Relaxed structures from a DFT study of Se on O's site in Al2O3 (R-3c)

They can include metastable forms and reference structures, such as a clean host or a free molecule. Learned potentials proposed many of the starting structures, and made any amorphous part.

A periodic cell (Al76O113Se), relaxed in HSE06:
190
Lattice="4.7596 10.9917 -4.3321 7.1393 -9.6178 -4.3321 -11.8989 -1.374 -4.3321" pbc="T T T"
Al 0.006 -0.02 -11.142
Al 0.022 -2.776 -10.624
Al -2.352 1.364 -10.583
Al 2.424 1.392 -10.63
O -0.671 -1.292 -9.853
O -0.929 -4.133 -9.768
O -3.133 -2.908 -9.786
O 1.674 -2.87 -9.766
O 4.074 -1.267 -9.757
O -3.327 -0.033 -9.801
O 1.586 -0.038 -9.82
O -0.625 1.297 -9.836
O 4.051 1.269 -9.751
O 1.676 2.866 -9.762
O -0.919 4.133 -9.752
O -3.116 -5.398 -9.745
O 6.226 0.007 -9.741
O -3.089 2.848 -9.727
O -3.106 5.386 -9.748
Al -2.37 -1.482 -9.043
Al -4.769 -5.502 -8.904
Al -0.02 -5.488 -8.896
Al 2.473 -1.439 -8.918
Al 7.144 -1.376 -8.909
Al -4.76 2.754 -8.896
Al 0.021 2.78 -8.916
Al 4.769 2.756 -8.897
Al -2.379 6.881 -8.911
Al 0.35 0.043 -8.557
Al -4.754 -8.248 -8.425
Al -2.391 -4.162 -8.421
Al 2.368 -4.13 -8.417
Al -4.745 -0.013 -8.402
Al 4.782 0.014 -8.424
Al 9.519 -0.009 -8.431
Al 2.397 4.119 -8.422
Al -2.38 4.164 -8.435
Al -4.742 8.249 -8.445
O -3.811 -9.63 -7.612
O -6.407 -8.357 -7.585
O -1.646 -8.349 -7.587
O -4.031 -6.765 -7.579
O 0.726 -6.748 -7.575
O -6.222 -5.5 -7.585
O -1.46 -5.513 -7.582
O 3.293 -5.473 -7.554
O -4.044 -4.248 -7.582
O 0.719 -4.228 -7.58
O 5.496 -4.229 -7.571
O -1.664 -2.708 -7.605
O 3.141 -2.654 -7.592
O -6.437 -2.644 -7.581
O 7.864 -2.643 -7.59
O -3.9 -1.417 -7.556
O 1.007 -1.406 -7.622
O 5.684 -1.376 -7.583
O 10.443 -1.39 -7.604
O -6.416 -0.112 -7.579
O 3.133 -0.109 -7.586
O 7.867 -0.121 -7.59
Se -1.573 0.025 -7.581
O 5.501 1.492 -7.575
O 10.248 1.483 -7.599
O 0.836 1.557 -7.625
O -6.254 2.769 -7.567
O 3.334 2.761 -7.577
O 8.069 2.753 -7.578
O -4.036 4.026 -7.578
O 0.749 4.034 -7.58
O 5.502 4.017 -7.57
O -6.4 5.608 -7.591
O -1.645 5.633 -7.585
O 3.114 5.604 -7.577
O -3.827 6.879 -7.59
O 0.923 6.866 -7.571
O -6.388 8.124 -7.63
O -1.646 8.137 -7.583
O -4 9.735 -7.608
O -4.104 1.542 -7.537
O -1.444 2.874 -7.535
Al 9.516 -2.759 -6.755
Al -0.025 -2.735 -6.756
Al -7.134 -6.876 -6.743
Al -2.38 -6.871 -6.734
Al 2.369 -6.853 -6.717
Al -4.802 -2.77 -6.743
Al 4.766 -2.75 -6.733
Al -7.159 1.367 -6.74
Al 2.425 1.393 -6.729
Al 7.148 1.374 -6.738
Al -4.744 5.512 -6.743
Al 0.005 5.502 -6.736
Al 4.766 5.498 -6.738
Al -2.365 9.62 -6.742
Al -2.517 1.699 -6.604
Al -4.757 -5.497 -6.262
Al -0.002 -5.488 -6.252
Al -7.143 -1.37 -6.26
Al 2.382 -1.374 -6.264
Al 7.115 -1.379 -6.275
Al -9.527 2.745 -6.258
Al -2.359 6.867 -6.269
Al 2.382 6.868 -6.252
Al 7.143 6.868 -6.263
Al 2.383 -9.605 -6.237
Al 4.754 -5.495 -6.235
Al -4.866 2.787 -6.243
Al 0.022 2.777 -6.245
Al 4.78 2.757 -6.248
Al -2.482 -1.419 -6.121
O 4.033 -9.731 -5.409
O 1.651 -8.124 -5.398
O 6.41 -8.133 -5.415
O -0.914 -6.865 -5.41
O 3.833 -6.862 -5.397
O -3.107 -5.611 -5.415
O 1.648 -5.602 -5.407
O 6.41 -5.609 -5.409
O -5.499 -4.015 -5.422
O -0.735 -4.018 -5.409
O 4.029 -4.008 -5.407
O -3.335 -2.79 -5.375
O 6.21 -2.751 -5.416
O -8.061 -2.748 -5.426
O 1.455 -2.745 -5.426
O -10.241 -1.488 -5.431
O -5.505 -1.489 -5.397
O -0.746 -1.524 -5.36
O 4.027 -1.486 -5.42
O -7.875 0.115 -5.425
O 1.632 0.121 -5.435
O 6.402 0.104 -5.417
O -10.444 1.373 -5.42
O -5.714 1.386 -5.396
O 3.842 1.378 -5.415
O -7.881 2.64 -5.411
O 1.664 2.645 -5.411
O 6.417 2.638 -5.398
O 4.036 4.237 -5.412
O -5.516 4.258 -5.405
O -0.727 4.255 -5.397
O -3.296 5.506 -5.416
O 1.464 5.496 -5.411
O 6.222 5.497 -5.412
O -0.721 6.763 -5.418
O 4.038 6.756 -5.419
O 1.654 8.353 -5.414
O 6.419 8.351 -5.432
O 3.838 9.616 -5.421
O -3.165 0.147 -5.309
O -0.942 1.479 -5.326
O -3.206 2.726 -5.341
Al 4.757 -8.242 -4.567
Al -2.374 -4.145 -4.553
Al 2.372 -4.115 -4.576
Al -9.518 -0.003 -4.594
Al -0.023 0.016 -4.579
Al 4.759 -0.001 -4.574
Al 2.386 4.125 -4.569
Al 4.77 8.248 -4.593
Al -4.799 0.007 -4.539
Al -2.378 4.165 -4.531
Al 2.387 -6.868 -4.078
Al -4.764 -2.752 -4.077
Al 4.75 -2.754 -4.094
Al -0.002 -2.747 -4.089
Al -7.146 1.389 -4.09
Al 2.37 1.374 -4.09
Al 0.006 5.495 -4.092
Al 4.752 5.504 -4.097
Al -2.4 1.367 -4.019
O 0.924 -4.122 -3.251
O 3.104 -2.861 -3.256
O 0.729 -1.258 -3.251
O 3.295 0.002 -3.26
O 3.102 5.38 -3.255
O 3.111 -5.382 -3.24
O -1.655 -2.869 -3.237
O -4.042 -1.267 -3.226
O -6.222 0.012 -3.242
O -1.459 -0.003 -3.23
O -4.049 1.279 -3.2
O 0.726 1.263 -3.245
O -1.674 2.875 -3.217
O 3.101 2.858 -3.249
O 0.92 4.12 -3.247
Al -2.385 -1.382 -2.398
Al 2.376 -1.375 -2.421
Al -0.006 2.749 -2.405
Al 0.003 -0.003 -1.93

A periodic cell (Al76O113Se, charge +1, net moment 1 μB), relaxed in HSE06:
190
Lattice="4.7596 10.9917 -4.3321 7.1393 -9.6178 -4.3321 -11.8989 -1.374 -4.3321" pbc="T T T"
Al -0.001 -0.012 -11.092
Al 0.016 -2.765 -10.614
Al -2.372 1.38 -10.596
Al 2.366 1.373 -10.583
O -3.114 -5.39 -9.76
O -0.911 -4.147 -9.783
O -3.088 -2.871 -9.774
O 1.656 -2.871 -9.754
O -0.708 -1.275 -9.793
O -3.297 0.002 -9.756
O 1.462 -0.012 -9.754
O -0.719 1.264 -9.76
O -0.925 4.124 -9.76
O 4.029 -1.27 -9.739
O 6.199 0.012 -9.721
O 4.001 1.254 -9.712
O -3.106 2.854 -9.738
O 1.648 2.855 -9.743
O -3.116 5.382 -9.75
Al -2.352 -1.369 -8.992
Al -4.766 -5.495 -8.906
Al 0.015 -5.486 -8.913
Al 2.388 -1.389 -8.908
Al 7.134 -1.371 -8.903
Al 4.743 2.745 -8.88
Al -4.757 2.757 -8.902
Al 0.011 2.755 -8.923
Al -2.402 6.871 -8.908
Al -2.38 -4.176 -8.474
Al 0.043 -0.006 -8.455
Al -4.764 -8.24 -8.417
Al 2.402 -4.128 -8.432
Al -4.743 -0.025 -8.426
Al 4.76 0.006 -8.397
Al 9.519 0.002 -8.426
Al -2.379 4.149 -8.446
Al 2.385 4.111 -8.416
Al -4.769 8.234 -8.432
O -1.54 -2.736 -7.68
O -1.6 -0.148 -7.658
O -3.85 -9.624 -7.589
O -6.414 -8.355 -7.582
O -1.7 -8.351 -7.57
O -4.038 -6.761 -7.578
O 0.709 -6.75 -7.564
O -6.224 -5.494 -7.585
O -1.46 -5.509 -7.584
O 3.314 -5.487 -7.567
O -4.03 -4.252 -7.601
O 0.761 -4.262 -7.593
O 5.498 -4.212 -7.583
O -6.426 -2.645 -7.585
O 3.121 -2.64 -7.585
O 7.874 -2.631 -7.588
O -3.81 -1.463 -7.632
O 0.953 -1.384 -7.599
O 5.688 -1.369 -7.575
O 10.447 -1.378 -7.606
O -6.391 -0.127 -7.559
O 3.116 -0.116 -7.569
O 7.871 -0.109 -7.581
O 0.744 1.492 -7.592
O 5.488 1.489 -7.559
O 10.246 1.487 -7.589
O -6.192 2.73 -7.567
O 3.306 2.749 -7.566
O 8.062 2.75 -7.574
O -1.41 2.807 -7.621
O -4.015 3.991 -7.578
O 0.747 4.02 -7.573
O 5.486 4.012 -7.558
O -6.402 5.599 -7.59
O -1.651 5.614 -7.583
O 3.108 5.607 -7.58
O -3.845 6.861 -7.589
O 0.92 6.861 -7.578
O -6.414 8.123 -7.603
O -1.675 8.13 -7.566
O -4.054 9.722 -7.576
O -3.973 1.447 -7.531
Al -2.211 1.441 -6.86
Al -4.792 -2.791 -6.751
Al 0.118 -2.792 -6.76
Al 9.53 -2.749 -6.767
Al -7.141 -6.867 -6.747
Al -2.401 -6.866 -6.726
Al 2.359 -6.838 -6.706
Al 4.768 -2.74 -6.739
Al -7.14 1.366 -6.731
Al 2.39 1.371 -6.737
Al 7.143 1.375 -6.736
Al -4.755 5.484 -6.746
Al -0.001 5.501 -6.733
Al 4.758 5.498 -6.732
Al -2.433 9.596 -6.689
Al -2.233 -1.742 -6.424
Al -4.763 -5.507 -6.263
Al -0.015 -5.514 -6.254
Al -7.192 -1.396 -6.269
Al 2.402 -1.365 -6.258
Al 7.146 -1.378 -6.26
Al -9.521 2.748 -6.262
Al 0.062 2.786 -6.255
Al -2.377 6.871 -6.264
Al 2.378 6.873 -6.252
Al 7.132 6.869 -6.26
Al 2.371 -9.592 -6.172
Al 4.763 -5.477 -6.236
Al -4.734 2.735 -6.228
Al 4.77 2.749 -6.237
O -3.311 -2.872 -5.463
O -0.681 -1.534 -5.465
O -0.878 1.419 -5.452
O 4.029 -9.725 -5.406
O 1.633 -8.12 -5.369
O 6.401 -8.131 -5.427
O -0.93 -6.878 -5.405
O 3.836 -6.857 -5.4
O -3.114 -5.632 -5.412
O 1.641 -5.606 -5.406
O 6.415 -5.603 -5.403
O -5.508 -4.033 -5.417
O -0.725 -4.021 -5.424
O 4.034 -4.004 -5.409
O -8.095 -2.763 -5.419
O 1.485 -2.759 -5.426
O 6.22 -2.746 -5.417
O -5.597 -1.554 -5.37
O -10.261 -1.49 -5.426
O 4.038 -1.483 -5.415
Se -3.218 -0.081 -5.412
O -7.887 0.108 -5.403
O 1.654 0.114 -5.419
O 6.421 0.109 -5.411
O -10.445 1.372 -5.415
O -5.747 1.388 -5.369
O 3.847 1.372 -5.403
O -7.889 2.649 -5.407
O 1.679 2.643 -5.409
O 6.427 2.632 -5.389
O -3.082 2.691 -5.379
O -5.473 4.223 -5.415
O -0.712 4.249 -5.414
O 4.043 4.234 -5.402
O -3.298 5.51 -5.42
O 1.466 5.501 -5.41
O 6.219 5.497 -5.408
O -0.727 6.765 -5.418
O 4.029 6.758 -5.425
O 1.645 8.361 -5.42
O 6.394 8.353 -5.432
O 3.824 9.626 -5.441
Al 4.759 -8.234 -4.566
Al -2.378 -4.169 -4.559
Al 2.383 -4.127 -4.568
Al -9.542 -0.016 -4.57
Al -0.011 0.013 -4.608
Al 4.767 -0.002 -4.575
Al 2.395 4.129 -4.568
Al -2.36 4.184 -4.572
Al 4.751 8.245 -4.592
Al -5.154 -0.057 -4.411
Al 2.371 -6.871 -4.07
Al -4.788 -2.795 -4.083
Al -0.006 -2.756 -4.101
Al 4.75 -2.752 -4.096
Al -7.243 1.446 -4.071
Al 2.378 1.375 -4.09
Al 0.016 5.505 -4.09
Al 4.773 5.488 -4.087
Al -2.402 1.549 -3.966
O 0.916 -4.122 -3.253
O 3.098 -2.861 -3.253
O -1.674 -2.847 -3.271
O 0.699 -1.253 -3.269
O -1.514 0.029 -3.295
O 0.713 1.264 -3.256
O 3.118 5.378 -3.256
O 3.103 -5.383 -3.243
O -4.122 -1.283 -3.2
O -6.36 0.045 -3.152
O 3.292 -0.005 -3.249
O -4.085 1.286 -3.17
O -1.617 2.928 -3.21
O 3.114 2.855 -3.24
O 0.933 4.126 -3.248
Al -2.411 -1.373 -2.404
Al 2.353 -1.384 -2.417
Al 0.027 2.76 -2.386
Al -0.002 0.006 -1.934

A periodic cell (Al76O113Se, charge +2), relaxed in HSE06:
190
Lattice="4.7596 10.9917 -4.3321 7.1393 -9.6178 -4.3321 -11.8989 -1.374 -4.3321" pbc="T T T"
Al 0.023 -0.032 -11.061
Al 0.002 -2.766 -10.596
Al 2.335 1.375 -10.629
Al -2.267 1.293 -10.391
O -0.909 -4.145 -9.76
O 1.644 -2.882 -9.756
O 3.988 -1.276 -9.777
O 1.463 -0.016 -9.762
O 3.981 1.258 -9.827
O 1.642 2.865 -9.761
O -3.11 5.38 -9.753
O -3.106 -5.406 -9.74
O -3.052 -2.902 -9.706
O -0.7 -1.278 -9.738
O 6.209 0.029 -9.695
O -0.649 1.254 -9.701
O -3.074 2.869 -9.702
O -0.919 4.111 -9.742
O -3.154 -0.022 -9.507
Al 4.661 2.76 -8.979
Al -4.754 -5.536 -8.879
Al 0.01 -5.505 -8.927
Al 2.32 -1.41 -8.916
Al 7.166 -1.418 -8.941
Al 0.024 2.762 -8.876
Al -2.384 6.866 -8.914
Al -2.304 -1.425 -8.833
Al -4.724 2.843 -8.838
Al 4.561 -0.028 -8.574
Al -4.735 -8.246 -8.413
Al -2.373 -4.151 -8.409
Al 2.38 -4.128 -8.425
Al -4.632 -0.055 -8.413
Al 0.018 0.001 -8.39
Al 9.55 0 -8.408
Al -2.348 4.133 -8.409
Al 2.34 4.16 -8.435
Al -4.764 8.232 -8.44
O -6.351 -0.092 -7.655
O 5.182 1.447 -7.652
O 5.347 4.066 -7.651
O -3.851 -9.634 -7.586
O -6.448 -8.398 -7.583
O -1.664 -8.36 -7.611
O -4.039 -6.771 -7.575
O 0.721 -6.756 -7.603
O -6.224 -5.514 -7.572
O -1.46 -5.509 -7.592
O 3.305 -5.496 -7.574
O -4.035 -4.253 -7.575
O 0.724 -4.232 -7.597
O 5.481 -4.211 -7.567
O -1.637 -2.666 -7.559
O 7.863 -2.705 -7.55
O -6.4 -2.636 -7.575
O 3.115 -2.631 -7.589
O 0.915 -1.392 -7.581
O 10.451 -1.389 -7.581
O 7.944 -0.307 -7.583
O 3.037 -0.125 -7.605
O -4.032 1.498 -7.574
O 0.724 1.493 -7.562
O -6.201 2.742 -7.616
O -1.452 2.744 -7.564
O 3.215 2.778 -7.602
O -4.01 4.024 -7.565
O 0.712 4.022 -7.574
O -6.405 5.599 -7.59
O -1.648 5.618 -7.574
O 3.08 5.63 -7.582
O -3.837 6.866 -7.59
O 0.908 6.879 -7.562
O -6.413 8.122 -7.593
O -1.652 8.14 -7.573
O -4.044 9.725 -7.622
O -3.815 -1.424 -7.528
O 5.691 -1.223 -7.55
O -1.591 -0.136 -7.495
O 10.225 1.501 -7.544
Al 6.544 0.567 -7.092
Se 7.552 2.613 -7.087
Al 2.365 -6.868 -6.796
Al -7.115 1.364 -6.768
Al -2.402 9.63 -6.817
Al -7.154 -6.889 -6.736
Al -2.387 -6.878 -6.749
Al -4.751 -2.77 -6.711
Al 0.003 -2.754 -6.732
Al 9.568 -2.79 -6.74
Al 4.741 -2.732 -6.719
Al -2.366 1.364 -6.723
Al 2.35 1.374 -6.739
Al -4.76 5.496 -6.738
Al -0.003 5.501 -6.728
Al 4.727 5.547 -6.743
Al -0.034 -5.473 -6.296
Al -7.123 -1.387 -6.251
Al 2.374 -1.364 -6.266
Al -9.506 2.729 -6.256
Al 4.628 2.81 -6.33
Al -2.391 6.861 -6.27
Al 2.367 6.869 -6.263
Al 7.137 6.885 -6.261
Al 2.364 -9.594 -6.248
Al -4.771 -5.501 -6.242
Al 4.754 -5.488 -6.246
Al 7.26 -1.569 -6.167
Al -2.373 -1.378 -6.215
Al -4.745 2.737 -6.235
Al -0.006 2.751 -6.238
O 6.484 2.808 -5.595
O -0.957 -6.851 -5.454
O 1.629 -5.531 -5.474
O 1.584 -8.095 -5.434
O 6.468 -8.137 -5.433
O 3.802 -6.881 -5.369
O -3.123 -5.599 -5.412
O 6.402 -5.629 -5.399
O -5.492 -4.011 -5.407
O -0.733 -4.006 -5.417
O 4.028 -3.998 -5.41
O -8.058 -2.752 -5.423
O 6.212 -2.786 -5.397
O -3.305 -2.749 -5.383
O 1.455 -2.724 -5.422
O -10.241 -1.489 -5.433
O -5.486 -1.486 -5.401
O -0.725 -1.489 -5.386
O 4.04 -1.476 -5.423
O 6.433 0.047 -5.41
O -7.849 0.106 -5.443
O -3.108 0.114 -5.393
O 1.661 0.119 -5.415
O -10.433 1.369 -5.417
O -5.676 1.368 -5.422
O -0.921 1.383 -5.385
O 3.856 1.393 -5.431
O -7.853 2.628 -5.435
O -3.104 2.633 -5.398
O 1.652 2.641 -5.408
O -5.478 4.222 -5.42
O -0.735 4.238 -5.399
O 4.015 4.253 -5.421
O -3.304 5.497 -5.41
O 1.445 5.503 -5.406
O 6.217 5.515 -5.423
O -0.751 6.763 -5.395
O 4.022 6.767 -5.421
O 1.659 8.37 -5.432
O 6.406 8.363 -5.424
O 3.819 9.638 -5.404
O 3.968 -9.651 -5.274
Al 4.896 -8.201 -4.646
Al -2.383 -4.117 -4.57
Al 2.38 -4.049 -4.578
Al -9.507 -0.009 -4.603
Al -4.758 0.002 -4.571
Al 0.008 0.006 -4.575
Al -2.386 4.126 -4.567
Al 2.371 4.126 -4.566
Al 4.763 8.241 -4.576
Al 4.754 0.004 -4.546
Al 2.204 -6.679 -4.223
Al 4.767 -2.754 -4.067
Al -4.758 -2.744 -4.074
Al -0.01 -2.735 -4.094
Al -7.147 1.378 -4.117
Al -2.375 1.377 -4.081
Al 2.382 1.384 -4.093
Al -0.009 5.462 -4.079
Al 4.761 5.498 -4.102
O 3.08 -5.361 -3.264
O 0.918 -4.102 -3.26
O 3.11 -2.841 -3.254
O -6.218 0.008 -3.257
O 3.324 0.014 -3.256
O 0.734 1.258 -3.255
O 3.122 2.856 -3.257
O 3.119 5.367 -3.257
O -1.65 -2.859 -3.247
O 0.731 -1.257 -3.249
O -4.033 -1.246 -3.209
O -1.472 0.006 -3.215
O -4.031 1.263 -3.232
O -1.658 2.866 -3.221
O 0.928 4.108 -3.246
Al -2.371 -1.394 -2.417
Al 2.387 -1.361 -2.412
Al 0.014 2.746 -2.413
Al 0.021 -0.016 -1.947

A periodic cell (Al76O113Se, charge +3, net moment 1 μB), relaxed in HSE06:
190
Lattice="4.7596 10.9917 -4.3321 7.1393 -9.6178 -4.3321 -11.8989 -1.374 -4.3321" pbc="T T T"
O -1.607 0.143 -11.848
Al 0.064 0.035 -11.079
Al -2.345 1.439 -10.567
Al 2.394 1.38 -10.585
Al 0.015 -2.83 -10.513
O -3.08 -2.73 -9.851
O -3.205 -0.09 -9.852
O -0.853 -1.302 -9.841
O 1.429 -0.026 -9.752
O -0.926 4.137 -9.759
O -3.123 5.392 -9.751
O -3.11 -5.359 -9.732
O -0.934 -4.154 -9.686
O 1.644 -2.863 -9.732
O 4.026 -1.261 -9.746
O 6.233 0.003 -9.748
O -0.711 1.262 -9.719
O 4.032 1.254 -9.747
O -3.106 2.869 -9.74
O 1.654 2.855 -9.749
Al -4.777 -5.476 -8.903
Al 0.021 -5.533 -8.89
Al 2.384 -1.384 -8.903
Al 7.146 -1.362 -8.883
Al 4.777 2.738 -8.91
Al -4.749 2.751 -8.906
Al 0.005 2.777 -8.911
Al -2.406 6.869 -8.905
Al -2.39 -1.377 -8.768
Al -4.742 -8.21 -8.429
Al -2.348 -4.182 -8.39
Al 2.385 -4.139 -8.418
Al -4.827 -0.005 -8.405
Al 4.747 -0.003 -8.43
Al 0.021 0.051 -8.406
Al -2.38 4.139 -8.431
Al 2.39 4.095 -8.419
Al -4.776 8.242 -8.423
O -3.831 -9.596 -7.584
O -1.652 -8.363 -7.576
O -6.391 -8.336 -7.569
O 0.739 -6.78 -7.575
O -4.027 -6.731 -7.587
O -6.214 -5.472 -7.581
O -1.443 -5.527 -7.566
O 3.304 -5.505 -7.581
O 0.742 -4.26 -7.588
O -4.01 -4.185 -7.584
O 5.474 -4.213 -7.583
O -6.445 -2.633 -7.584
O -1.66 -2.641 -7.569
O 3.08 -2.633 -7.577
O -3.848 -1.371 -7.576
O 0.858 -1.378 -7.58
O 5.664 -1.363 -7.572
O -6.441 -0.118 -7.571
O -1.651 -0.116 -7.578
O 3.083 -0.118 -7.59
O -4.005 1.441 -7.594
O 0.742 1.504 -7.585
O 5.471 1.483 -7.581
O -6.202 2.716 -7.582
O 3.31 2.74 -7.578
O -1.452 2.772 -7.613
O 8.08 2.764 -7.552
O -4.027 3.99 -7.582
O 0.729 4.018 -7.594
O 5.501 3.996 -7.572
O -1.663 5.621 -7.59
O 3.117 5.576 -7.583
O 0.921 6.836 -7.629
O -3.862 6.865 -7.582
O -6.454 8.113 -7.601
O -1.675 8.13 -7.586
O -4.053 9.723 -7.575
O 7.841 -2.638 -7.537
O 10.466 -1.454 -7.476
O 7.834 -0.094 -7.528
O -6.407 5.549 -7.535
Al 9.522 -0.01 -6.949
Al 0.018 -2.809 -6.761
Al -2.351 1.424 -6.772
Al 7.086 1.415 -6.751
Al -2.379 -6.884 -6.732
Al 2.39 -6.887 -6.729
Al -7.139 -6.838 -6.743
Al 9.49 -2.835 -6.738
Al -4.819 -2.745 -6.745
Al 4.736 -2.745 -6.743
Al -7.151 1.366 -6.726
Al 2.384 1.382 -6.745
Al -4.732 5.473 -6.729
Al -0.012 5.503 -6.744
Al 4.765 5.481 -6.741
Al -2.389 9.615 -6.736
Al 2.401 -9.648 -6.283
Al -4.757 -5.496 -6.261
Al 0.015 -5.535 -6.255
Al 4.748 -5.481 -6.259
Al -7.178 -1.379 -6.256
Al -2.4 -1.371 -6.327
Al 2.374 -1.366 -6.264
Al 7.062 -1.372 -6.252
Al -9.509 2.734 -6.253
Al -4.771 2.741 -6.262
Al 0.019 2.791 -6.28
Al 4.746 2.751 -6.259
Al 2.353 6.828 -6.289
Al -2.38 6.875 -6.253
Al 7.126 6.87 -6.256
Se 2.904 9.681 -5.598
O -0.706 -4.024 -5.462
O -0.928 1.425 -5.499
O 1.684 -8.159 -5.409
O 6.407 -8.095 -5.423
O -0.914 -6.887 -5.408
O 3.85 -6.866 -5.406
O -3.102 -5.62 -5.438
O 1.658 -5.621 -5.412
O 6.407 -5.582 -5.418
O -5.484 -4 -5.427
O 4.019 -4 -5.415
O -8.102 -2.754 -5.415
O 1.43 -2.73 -5.414
O 6.2 -2.733 -5.397
O -10.284 -1.47 -5.42
O -5.509 -1.503 -5.439
O 4.012 -1.483 -5.418
O -7.879 0.106 -5.407
O 1.641 0.114 -5.428
O 6.399 0.127 -5.385
O -10.445 1.388 -5.414
O -5.684 1.366 -5.425
O 3.833 1.374 -5.415
O -7.865 2.625 -5.409
O -3.115 2.635 -5.434
O 1.657 2.641 -5.423
O 6.434 2.622 -5.41
O -5.481 4.222 -5.413
O -0.738 4.247 -5.427
O 4.033 4.238 -5.409
O -3.312 5.502 -5.417
O 1.447 5.474 -5.425
O 6.208 5.495 -5.406
O -0.743 6.76 -5.41
O 4.016 6.79 -5.41
O 1.542 8.168 -5.428
O 6.344 8.357 -5.402
O 4.054 -9.663 -5.344
O -3.241 -2.685 -5.332
O -0.853 -1.448 -5.297
O -3.096 0.031 -5.343
Al -2.349 -4.195 -4.601
Al 2.388 -4.141 -4.572
Al -9.522 0.007 -4.566
Al -4.821 -0.006 -4.59
Al 4.731 -0.007 -4.569
Al 0.009 0.102 -4.646
Al 2.366 4.124 -4.577
Al -2.373 4.159 -4.577
Al 4.781 -8.193 -4.514
Al 4.798 8.115 -4.419
Al 2.388 -6.87 -4.086
Al -4.808 -2.797 -4.086
Al 0.068 -2.789 -4.104
Al 4.733 -2.743 -4.091
Al -7.15 1.365 -4.08
Al 2.404 1.401 -4.101
Al -2.41 1.492 -4.124
Al 4.764 5.435 -4.087
Al -0.01 5.52 -4.101
Al -2.318 -1.361 -3.699
O -1.6 -2.966 -3.358
O -1.415 0.169 -3.408
O 0.931 -4.143 -3.251
O -4.06 -1.271 -3.309
O -6.219 -0.012 -3.255
O -4.026 1.252 -3.255
O 0.746 1.336 -3.285
O -1.646 2.907 -3.263
O 3.114 -5.38 -3.247
O 3.075 -2.853 -3.247
O 0.666 -1.242 -3.214
O 3.27 0.001 -3.249
O 3.11 2.867 -3.246
O 0.928 4.156 -3.246
O 3.119 5.364 -3.243
Al 2.349 -1.371 -2.402
Al -0.006 2.828 -2.415
Al 0.065 0.168 -2.036
